Relaxed surfaces of Ag2Al2TeSe3 (C2)

Miller indices refer to the conventional cell with roughly a = 12.7 Å, b = 6.1 Å, c = 6.2 Å, beta = 117.8°. A slab's termination, or an adsorbate's site, needn't be the most stable one. Unless it was free, the lattice is the bulk crystal's, which may come from another functional.

A (001) slab (6 Ag, 6 Al, 9 Se and 3 Te atoms), relaxed in r2SCAN with the first 10 atoms held:
24
Lattice="6.0434 0 0 3.0217 6.3216 0 0 0 29.8831" pbc="T T F"
Ag 6.03 4.896 11.767
Se 4.634 0.523 12.658
Al 3.157 2.341 13.2
Se 4.427 4.29 13.802
Al 3.157 6.24 14.405
Se 1.612 1.736 14.946
Ag 6.03 3.685 15.838
Te 7.783 5.721 16.531
Ag 3.008 1.435 17.225
Se 4.634 3.383 18.117
Se 7.624 4.08 7.297
Se 4.433 1.561 8.118
Al 6.527 5.752 8.437
Al 3.131 3.407 8.941
Se 4.523 5.325 9.594
Ag 5.806 0.997 10.281
Te 1.735 2.842 11.082
Al 3.163 5.195 18.642
Se 1.372 0.863 19.24
Al 6.075 2.755 19.977
Se 7.517 4.714 20.3
Ag 3.395 0.82 20.884
Ag 3.201 3.596 21.696
Te 5.263 2.154 22.364

A (101) slab (10 Ag, 10 Al, 15 Se and 5 Te atoms), relaxed in r2SCAN with the first 8 atoms held:
40
Lattice="6.0434 0 0 0 16.4364 0 0 0 23.1414" pbc="T T F"
Se 1.612 4.737 11.399
Al 0.135 2.842 11.492
Ag 6.03 11.172 11.549
Se 1.406 0.803 11.571
Ag 6.03 6.87 11.593
Te 1.74 9.021 11.571
Al 0.135 15.2 11.65
Se 1.612 13.306 11.743
Se 1.706 0.22 6.908
Te 2.052 4.57 7.095
Se 1.394 12.746 7.143
Se 1.666 8.958 7.571
Ag 0.616 2.393 7.949
Al 0.673 14.899 7.878
Ag 0.502 6.524 8.053
Al 0.511 10.869 8.231
Ag 2.78 0.798 9.246
Al 3.104 4.692 9.401
Al 3.183 8.791 9.404
Se 4.512 10.842 9.357
Ag 2.81 13.002 9.381
Se 4.416 6.774 9.508
Te 4.725 15.055 9.473
Se 4.633 2.809 9.644
Se 4.633 15.233 13.497
Se 4.416 11.269 13.633
Te 4.725 2.987 13.669
Al 3.183 9.252 13.738
Al 3.104 13.351 13.74
Ag 2.81 5.04 13.761
Se 4.512 7.2 13.784
Ag 2.78 0.808 13.895
Al 0.511 7.173 14.91
Ag 0.502 11.518 15.089
Ag 0.616 15.65 15.193
Al 0.673 3.143 15.263
Se 1.666 9.085 15.57
Se 1.394 5.296 15.999
Te 2.052 13.472 16.047
Se 1.706 1.386 16.234

A (20-1) slab (6 Ag, 6 Al, 9 Se and 3 Te atoms), relaxed in r2SCAN with the first 10 atoms held:
24
Lattice="6.0434 0 0 3.0217 6.4633 0 0 0 29.4503" pbc="T T F"
Ag 3.008 5.958 11.573
Se 7.655 3.873 12.539
Al 3.157 2.074 12.964
Te 1.74 0 13.664
Al 6.178 4.389 14.364
Se 4.634 2.59 14.789
Ag 6.03 0.505 15.754
Se 7.449 4.924 16.333
Ag 3.008 2.881 16.912
Se 1.612 0.795 17.877
Se 4.689 0.383 7.35
Te 1.681 2.874 8.002
Al 2.776 5.149 8.43
Al 3.141 0.967 9.026
Se 4.765 5.49 9.609
Ag 6.281 3.324 10.297
Se 4.41 1.536 11
Al 6.169 5.466 18.295
Te 4.786 3.36 19.015
Al 6.265 1.313 19.798
Se 7.785 5.864 20.048
Ag 2.649 3.391 20.715
Ag 2.98 0.557 21.323
Se 0.987 1.854 21.956

A (11-1) slab (6 Ag, 6 Al, 9 Se and 3 Te atoms), relaxed in r2SCAN with the first 8 atoms held:
24
Lattice="7.0067 0 0 -1.8198 6.8988 0 0 0 25.448" pbc="T T F"
Se 4.316 0.863 11.514
Ag 0.037 6.673 11.564
Al 4.436 3.257 11.755
Se -0.293 4.021 11.858
Se 3.225 3.995 13.696
Al 0.918 3.331 13.822
Ag 3.37 6.65 13.801
Te 0.776 0.73 13.934
Se -0.076 4.496 6.869
Se 4.196 0.588 7.531
Ag 4.973 3.148 7.862
Al 0.288 6.44 8.023
Ag 0.571 3.695 9.28
Se 0.653 0.835 9.38
Al 5.386 0.02 9.517
Te 3.297 4.321 9.681
Se -0.159 4.217 15.771
Se 4.151 0.612 16.143
Al 0.1 6.599 16.061
Ag 4.148 3.531 16.204
Ag 1.35 2.935 17.506
Al 3.816 6.225 17.472
Se 0.701 0.371 17.993
Te 3.426 4.119 18.785
